Relaxed crystal structures

BaPbHf2O6 (Fm-3m), relaxed in HSE06:
{"group": "Fm-3m", "cell": {"a": 8.306}, "sites": [["Ba", "4a", 0, 0, 0], ["Pb", "4b", 0.5, 0.5, 0.5], ["Hf", "8c", 0.25, 0.25, 0.25], ["O", "24d", 0, 0.25, 0.25]]}

BaPbZr2O6 (Amm2), relaxed in HSE06:
{"group": "Amm2", "cell": {"a": 8.337, "b": 5.896, "c": 5.97}, "sites": [["Ba", "2a", 0, 0, 0], ["Pb", "2b", 0.5, 0, 0.0653], ["Zr", "4c", 0.2502, 0, 0.4984], ["O", "2a", 0, 0, 0.4827], ["O", "2b", 0.5, 0, 0.4551], ["O", "8f", 0.249, 0.2406, 0.2238]]}

BaPbSi2O6 (Fm-3m), relaxed in HSE06:
{"group": "Fm-3m", "cell": {"a": 7.476}, "sites": [["Ba", "4a", 0, 0, 0], ["Pb", "4b", 0.5, 0.5, 0.5], ["Si", "8c", 0.25, 0.25, 0.25], ["O", "24d", 0, 0.25, 0.25]]}
